Relaxed crystal structures

Mn3Sb (Cmcm), relaxed in r2SCAN:
{"group": "Cmcm", "cell": {"a": 4.114, "b": 17.035, "c": 4.12}, "sites": [["Mn", "4c", 0, 0.0496, 0.25], ["Mn", "4c", 0, 0.4484, 0.25], ["Mn", "4c", 0, 0.6709, 0.25], ["Sb", "4c", 0, 0.8341, 0.25]]}

Mn3Bi (Cmcm), relaxed in r2SCAN:
{"group": "Cmcm", "cell": {"a": 4.23, "b": 17.126, "c": 4.237}, "sites": [["Mn", "4c", 0, 0.0476, 0.25], ["Mn", "4c", 0, 0.4508, 0.25], ["Mn", "4c", 0, 0.655, 0.25], ["Bi", "4c", 0, 0.8283, 0.25]]}

Mn3As (I-4), relaxed in r2SCAN:
{"group": "I-4", "cell": {"a": 9.833, "c": 5.027}, "sites": [["Mn", "8g", 0.082, 0.1007, 0.218], ["Mn", "8g", 0.344, 0.0299, 0.9892], ["Mn", "8g", 0.1777, 0.2139, 0.7612], ["As", "8g", 0.297, 0.0356, 0.4908]]}

Mn3Te (Cmcm), relaxed in r2SCAN:
{"group": "Cmcm", "cell": {"a": 4.1, "b": 17.244, "c": 4.136}, "sites": [["Mn", "4c", 0, 0.0526, 0.25], ["Mn", "4c", 0, 0.4511, 0.25], ["Mn", "4c", 0, 0.6603, 0.25], ["Te", "4c", 0, 0.8293, 0.25]]}

Mn3Te (Pmmn), relaxed in r2SCAN:
{"group": "Pmmn", "origin": 2, "cell": {"a": 3.764, "b": 4.081, "c": 10.901}, "sites": [["Mn", "2a", 0.25, 0.25, 0.1731], ["Mn", "2a", 0.25, 0.25, 0.8094], ["Mn", "2b", 0.25, 0.75, 0.9981], ["Te", "2b", 0.25, 0.75, 0.65]]}

Mn3Sb (I4/mmm), relaxed in r2SCAN:
{"group": "I4/mmm", "cell": {"a": 4.081, "c": 7.708}, "sites": [["Mn", "2a", 0, 0, 0], ["Mn", "4d", 0, 0.5, 0.25], ["Sb", "2b", 0, 0, 0.5]]}
